ZnInPSe (R3m)

ZnInPSe was modelled from CdInPSe (R3m; itself a constructed crystal) by replacing Cd by Zn.

How was it computed?
Structure relaxed by PBEsol in the program GPAW. Relaxed separately: the hybrid HSE06 (VASP), the machine-learned potential MACE-MPA-0+D3(BJ) and r2SCAN (GPAW).

Computing times, on virtual CPUs of a shared Intel Xeon server
Method | k-points | One run
PBEsol (GPAW) | 8×8×8 | 2.1 min on 2 CPUs
r2SCAN (GPAW) | 8×8×8 | 4 min on 4 CPUs
HSE06 (VASP) | 4×4×4 | not given
CAM-B3LYP (VASP) | 4×4×4 | not given
RPA@r2SCAN (VASP) | n/a | not given
MACE-MPA-0+D3(BJ) | n/a | under 1 s on 1 CPU
One run is the wall time to compute the 4-atom cell from scratch, at fixed geometry with those k-points, plus any analysis of its bands, orbitals and charges, which differs between methods. Semilocal runs correct the energies, forces and stresses of HSE06 (VASP) and CAM-B3LYP (VASP) for a coarse k-mesh, and a single run's time leaves them out. The RPA's time for a cell covers about twenty starts of its program, on the primitive cell and several k-meshes, which count as one run.

The formation energy's elemental references include orthorhombic P. The HSE06 k-mesh is coarse, which can put its gap about 0.05 eV off.

Where are the atoms?
data_ZnInPSe
_symmetry_space_group_name_H-M 'R3m'
_symmetry_Int_Tables_number 160
_cell_length_a 4.085
_cell_length_b 4.085
_cell_length_c 19.898
_cell_angle_alpha 90
_cell_angle_beta 90
_cell_angle_gamma 120
loop_
_atom_site_label
_atom_site_fract_x
_atom_site_fract_y
_atom_site_fract_z
P1 0 0 0.8844
Se1 0 0 0.3763
Zn1 0 0 0.0014
In1 0 0 0.5093

Zn has 1 P at 2.33 and 3 Se at 2.50 Å; In has 3 P at 2.50 and 1 Se at 2.65 Å.

What is known of its stability?
At 0 K, PBEsol finds no imaginary vibration at the zone centre. The RPA's numerical error is about 5 meV per atom in a crystal with a clear gap and 15 in one without, or at times three times that, so it doesn't resolve smaller differences. In RPA@r2SCAN (VASP), at the PBEsol geometry and so with some strain energy, this crystal's formation energy from the elements is −0.584 eV/atom.

What does the calculation predict?
Property | PBEsol | HSE06 | MACE-MPA-0+D3(BJ) | r2SCAN
Band gap (eV) | 0.77 | 1.72 | n/a | 1.30
Formation energy (eV/atom) | −0.428 | −0.582 | −0.412 | −0.601
Volume per atom (Å³) | 23.97 | 24.56 | 24.31 | 24.31
Bulk modulus (GPa) | 65 | n/a | 67 | 66
Harmonic-mean electron mass (m_e) | n/a | 0.112 | n/a | 0.105
Harmonic-mean hole mass (m_e) | n/a | 0.24 | n/a | 0.22

In PBEsol the gap is direct. CAM-B3LYP typically makes a semiconductor's gap 2.5 eV too wide. The hybrid CAM-B3LYP in the program VASP disagrees on the band gap, giving 4.28 eV. Local-orbital BLYP in the program SIESTA disagrees on the volume per atom, giving 27.05 Å³.